Relaxed crystal structures

SrCaRhH5 (Imm2), relaxed in r2SCAN:
{"group": "Imm2", "cell": {"a": 5.265, "b": 5.12, "c": 7.56}, "sites": [["Ca", "2b", 0, 0.5, 0.25], ["Sr", "2b", 0, 0.5, 0.7471], ["Rh", "2a", 0, 0, 0.0076], ["H", "8e", 0.2261, 0.2278, 0.9932], ["H", "2a", 0, 0, 0.2434]]}

BaCaRhH5 (Imm2), relaxed in r2SCAN:
{"group": "Imm2", "cell": {"a": 5.641, "b": 5.138, "c": 7.799}, "sites": [["Ca", "2b", 0, 0.5, 0.25], ["Ba", "2b", 0, 0.5, 0.7467], ["Rh", "2a", 0, 0, 0.0172], ["H", "8e", 0.2132, 0.2259, 1.0029], ["H", "2a", 0, 0, 0.2474]]}

SrCaCoH5 (Imm2), relaxed in r2SCAN:
{"group": "Imm2", "cell": {"a": 5.148, "b": 5.001, "c": 7.327}, "sites": [["Ca", "2b", 0, 0.5, 0.25], ["Sr", "2b", 0, 0.5, 0.748], ["Co", "2a", 0, 0, 0.0124], ["H", "8e", 0.2153, 0.2178, 0.995], ["H", "2a", 0, 0, 0.2347]]}

Ca2CoH5 (I4mm), relaxed in r2SCAN:
{"group": "I4mm", "cell": {"a": 4.911, "c": 7.104}, "sites": [["Ca", "4b", 0, 0.5, 0.25], ["Co", "2a", 0, 0, 0.0114], ["H", "8c", 0.2226, 0.2226, 0.9939], ["H", "2a", 0, 0, 0.2387]]}

Ca2PdH4 (Imm2), relaxed in r2SCAN:
{"group": "Imm2", "cell": {"a": 7.211, "b": 5.123, "c": 5.133}, "sites": [["Ca", "4c", 0.2529, 0, 0.47], ["Pd", "2a", 0, 0, -0.0079], ["H", "4c", 0.2274, 0, 0.9341], ["H", "4d", 0, 0.255, 0.2252]]}
